Relaxed point defects in RuB2 (Pmmn)

Each is one defect in a periodic cell, named by the atoms that it adds and removes. Nearby atoms may have rearranged, and its site needn't be the most stable one. Unless it was free, the lattice is the bulk crystal's, which may come from another functional.

Cu in place of one Ru atom (B48CuRu23), relaxed in r2SCAN:
72
Lattice="0 -9.2842 0 0 4.6421 8.0781 -8.6035 -4.6421 0" pbc="T T T"
Cu -7.887 -12.766 0.611
Ru -7.887 -8.124 0.613
Ru -5.039 -8.124 0.61
Ru -2.152 -8.124 0.622
Ru -5.017 -3.482 0.622
Ru -2.131 -3.482 0.61
B -6.49 -11.349 1.473
B -6.453 -9.546 1.46
B -3.581 -9.531 1.468
B -6.453 -6.701 1.46
B -3.581 -6.716 1.468
B -0.68 -6.707 1.473
B -6.49 -4.898 1.473
B -3.588 -4.889 1.468
B -0.716 -4.904 1.46
B -3.588 -2.074 1.468
B -0.716 -2.059 1.46
B -0.68 -0.256 1.473
B -7.887 -11.842 2.549
B -7.887 -4.405 2.549
B -7.887 -9.033 2.572
B -5.023 -9.037 2.573
B -7.887 -7.215 2.572
B -5.023 -7.21 2.573
B -2.143 -7.212 2.567
B -5.027 -4.393 2.567
B -2.146 -4.395 2.573
B -5.027 -2.57 2.567
B -2.146 -2.568 2.573
B -2.143 0.249 2.567
Ru -6.462 -10.434 3.428
Ru -6.462 -5.813 3.428
Ru -3.585 -5.803 3.426
Ru -0.708 -5.792 3.428
Ru -3.585 -1.161 3.426
Ru -0.708 -1.171 3.428
Ru -7.887 -8.124 4.633
Ru -7.887 -3.482 4.632
Ru -5.015 -8.124 4.657
Ru -5.022 -3.482 4.659
Ru -2.154 -3.482 4.657
Ru -2.148 1.161 4.659
B -6.476 -9.53 5.523
B -6.476 -6.718 5.523
B -3.59 -6.716 5.506
B -6.465 -4.899 5.49
B -3.58 -4.889 5.506
B -0.694 -4.888 5.523
B -6.465 -2.064 5.49
B -3.58 -2.074 5.506
B -0.694 -2.076 5.523
B -0.705 -0.257 5.49
B -3.59 -0.247 5.506
B -0.705 2.578 5.49
B -5.033 -7.209 6.619
B -7.887 -4.39 6.594
B -5.023 -4.395 6.611
B -2.137 -4.396 6.619
B -7.887 -2.573 6.594
B -5.023 -2.568 6.611
B -2.137 -2.567 6.619
B -5.033 0.246 6.619
B -2.147 0.247 6.611
B -2.147 2.074 6.611
B -7.887 -8.98 6.652
B -7.887 -7.267 6.652
Ru -6.437 -5.778 7.459
Ru -3.585 -5.803 7.465
Ru -6.437 -1.186 7.459
Ru -3.585 -1.161 7.465
Ru -0.732 -1.136 7.459
Ru -0.732 3.457 7.459
